Relaxed surfaces of Ti3SnN2 (P63/mmc)

Miller indices refer to the conventional cell with roughly a = 3.1 Å, c = 18.5 Å. A slab's termination, or an adsorbate's site, needn't be the most stable one. Unless it was free, the lattice is the bulk crystal's, which may come from another functional.

A (10-12) slab (20 N, 10 Sn and 30 Ti atoms), relaxed in r2SCAN:
60
Lattice="3.0631 0 0 0 19.3717 0 0 0 27.636" pbc="T T F"
Sn 1.532 3.746 7.22
N 1.532 9.736 7.614
Ti 0 1.253 7.934
N 1.532 19.363 8.288
Ti 0 10.539 8.388
Ti 1.532 8.206 8.792
Ti 0 5.682 8.964
Ti 0 18.059 8.976
Sn 1.532 12.937 9.259
N 1.532 16.601 9.295
Ti 0 15.367 9.781
N 0 9.092 9.885
Sn 0 3.084 9.997
N 1.532 6.456 10.076
Ti 1.532 0.629 10.376
N 0 18.672 10.904
Ti 1.532 9.933 11.047
Ti 0 7.418 11.255
Ti 1.532 17.263 11.392
Ti 1.532 4.973 11.565
N 0 15.816 11.765
Sn 0 12.062 12.152
Ti 1.532 14.471 12.271
N 1.532 8.418 12.419
Sn 1.532 2.294 12.733
N 0 5.817 12.678
Ti 0 19.238 12.877
N 1.532 17.91 13.404
Ti 0 9.262 13.549
Ti 1.532 6.78 13.818
Ti 0 16.466 13.818
Ti 0 4.298 14.087
N 1.532 15.022 14.232
Ti 0 13.693 14.759
Sn 1.532 11.266 14.903
N 0 7.743 14.958
N 1.532 5.141 15.217
Ti 1.532 18.461 15.365
Sn 0 1.497 15.484
N 0 17.115 15.871
Ti 1.532 8.587 16.071
Ti 1.532 15.669 16.244
Ti 0 6.141 16.381
Ti 1.532 3.627 16.589
N 0 14.259 16.732
Ti 1.532 12.931 17.26
N 1.532 7.104 17.56
Sn 0 10.476 17.639
N 0 4.468 17.751
Ti 0 17.564 17.855
N 1.532 16.33 18.341
Sn 1.532 0.622 18.377
Ti 0 7.878 18.672
Ti 0 14.873 18.66
Ti 1.532 5.354 18.844
Ti 0 3.021 19.248
N 1.532 13.568 19.348
Ti 0 12.307 19.702
N 1.532 3.824 20.022
Sn 1.532 9.813 20.416

A (10-13) slab (20 N, 10 Sn and 30 Ti atoms), relaxed in r2SCAN with the first 24 atoms held:
60
Lattice="3.0631 0 0 1.5315 20.2595 0 0 0 27.5322" pbc="T T F"
Ti 3.063 5.031 11.615
Ti 1.532 7.525 11.719
Ti 3.063 10.019 11.822
Ti 3.063 19.975 12.229
Sn 3.063 2.199 12.328
N 1.532 18.607 12.606
N 1.532 5.704 12.864
Ti 3.063 17.133 12.938
N 3.063 8.304 13.013
N 1.532 15.66 13.27
Sn 1.532 11.808 13.548
Ti 3.063 14.292 13.648
Ti 1.532 3.989 14.054
Ti 3.063 6.483 14.158
Ti 1.532 8.977 14.262
Ti 1.532 18.933 14.668
Sn 1.532 1.157 14.768
N 3.063 17.565 15.046
N 3.063 4.662 15.303
Ti 1.532 16.091 15.378
N 1.532 7.262 15.452
N 3.063 14.618 15.71
Sn 3.063 10.766 15.988
Ti 1.532 13.25 16.087
Sn 3.064 4.325 7.158
Ti 1.532 1.686 7.55
N 3.063 0.376 7.727
N 3.063 10.272 8.344
Sn 1.531 14.001 8.283
Ti 3.063 19.241 8.256
N 1.532 17.735 8.433
Ti 3.063 16.453 8.817
Ti 1.532 11.036 9.133
Ti 1.532 6.099 9.179
Ti 3.063 8.626 9.368
Sn 1.531 3.339 9.775
Ti 3.063 0.79 9.86
N 3.063 19.64 10.218
N 3.063 6.719 10.387
N 1.532 9.381 10.559
Ti 1.532 18.177 10.572
N 3.063 16.707 10.826
Sn 3.063 12.91 10.923
Ti 1.531 15.318 11.225
Ti 3.063 2.934 16.439
Ti 1.532 5.476 16.576
Ti 3.063 8.015 16.646
Ti 3.063 17.798 17.08
N 1.532 16.528 17.492
Sn 1.532 20.215 17.572
N 1.531 3.644 17.705
Ti 3.063 15.033 17.681
N 3.063 6.309 17.862
N 1.532 13.636 18.207
Ti 3.063 12.324 18.326
Ti 3.063 4.394 18.915
Sn 1.531 9.726 18.889
Ti 1.531 2.045 19
Ti 1.532 6.923 18.988
N 3.063 2.721 19.885
